Relaxed structures from a DFT study of the aqueous oxidation of the Si-H bond of SiH(SiH3)2-H (a cluster model of silicon) by Br2; 3 further explicit waters, one-step oxidation

They can include metastable forms and fragments. Learned potentials proposed many of the starting structures.

The reactants' complex (2 Br, 14 H, 3 O and 3 Si atoms, singlet), relaxed in B3LYP-D4 in a continuum of water:
22
pbc="F F F"
Si 1.068 -1.311 -1.565
Si 1.789 -0.853 0.622
Si 2.478 1.389 0.777
H 2.93 -1.747 0.964
Br -0.908 1.117 4.13
Br -1.216 1.555 1.819
O -1.477 1.884 -0.732
O -2.814 -0.539 -1.155
O -2.215 -2.236 0.959
H 0.137 -0.251 -2.028
H 2.239 -1.333 -2.483
H 0.376 -2.624 -1.652
H 0.692 -1.133 1.586
H 3.861 1.514 0.243
H 1.591 2.26 -0.037
H 2.469 1.874 2.181
H -0.576 1.933 -1.096
H -1.884 2.741 -0.94
H -2.497 -0.923 -1.986
H -2.346 0.322 -1.084
H -1.321 -2.026 1.265
H -2.377 -1.614 0.212

The products' complex (2 Br, 14 H, 3 O and 3 Si atoms, singlet), relaxed in B3LYP-D4 in a continuum of water:
22
pbc="F F F"
Si 0.673 -1.531 1.135
Si -1.368 -0.866 2.083
Si -3.087 -0.288 0.592
H 3.243 2.34 -0.257
Br -0.306 1.874 0.875
Br -2.165 -2.823 3.124
O 2.171 0.446 -2.352
O -0.289 0.956 -2.286
O 2.817 1.474 -0.147
H 0.688 -1.257 -0.322
H 0.852 -2.996 1.329
H 1.814 -0.839 1.785
H -1.244 0.023 3.257
H -3.7 1.015 0.951
H -2.567 -0.227 -0.797
H -4.151 -1.328 0.637
H 1.131 0.602 -2.376
H 2.5 0.862 -1.445
H 2.326 -0.515 -2.311
H -0.859 0.176 -2.392
H -0.419 1.24 -1.348
H 1.94 1.662 0.264
